Relaxed crystal structures

LaAl3(BO3)4 (R32), relaxed in HSE06:
{"group": "R32", "cell": {"a": 9.348, "c": 7.371}, "sites": [["La", "3a", 0, 0, 0], ["Al", "9d", 0.5565, 0, 0], ["B", "3b", 0, 0, 0.5], ["B", "9e", 0.4403, 0, 0.5], ["O", "9e", 0.8514, 0, 0.5], ["O", "9e", 0.5891, 0, 0.5], ["O", "18f", 0.4446, 0.1456, 0.5278]]}

LaAc3Al4O12 (Im-3m), relaxed in HSE06:
{"group": "Im-3m", "cell": {"a": 7.663}, "sites": [["La", "2a", 0, 0, 0], ["Ac", "6b", 0, 0.5, 0.5], ["Al", "8c", 0.25, 0.25, 0.25], ["O", "24h", 0, 0.2485, 0.2485]]}

BaLaAlTiO6 (F-43m), relaxed in HSE06:
{"group": "F-43m", "cell": {"a": 7.765}, "sites": [["Al", "4a", 0, 0, 0], ["Ti", "4b", 0.5, 0.5, 0.5], ["La", "4c", 0.25, 0.25, 0.25], ["Ba", "4d", 0.75, 0.75, 0.75], ["O", "24f", 0.248, 0, 0]]}

LaSiO2N (P4/mmm), relaxed in HSE06:
{"group": "P4/mmm", "cell": {"a": 3.724, "c": 3.695}, "sites": [["La", "1d", 0.5, 0.5, 0.5], ["Si", "1a", 0, 0, 0], ["O", "2f", 0, 0.5, 0], ["N", "1b", 0, 0, 0.5]]}

LaAcAl2O6 (Fm-3m), relaxed in r2SCAN:
{"group": "Fm-3m", "cell": {"a": 7.652}, "sites": [["La", "4a", 0, 0, 0], ["Al", "8c", 0.25, 0.25, 0.25], ["Ac", "4b", 0.5, 0.5, 0.5], ["O", "24d", 0, 0.25, 0.25]]}

LaAc3Al4O12 (P4/mmm), relaxed in HSE06:
{"group": "P4/mmm", "cell": {"a": 7.664, "c": 3.831}, "sites": [["La", "1a", 0, 0, 0], ["Ac", "2f", 0, 0.5, 0], ["Ac", "1c", 0.5, 0.5, 0], ["Al", "4k", 0.2477, 0.2477, 0.5], ["O", "4j", 0.2474, 0.2474, 0], ["O", "4m", 0.2462, 0, 0.5], ["O", "4o", 0.2491, 0.5, 0.5]]}
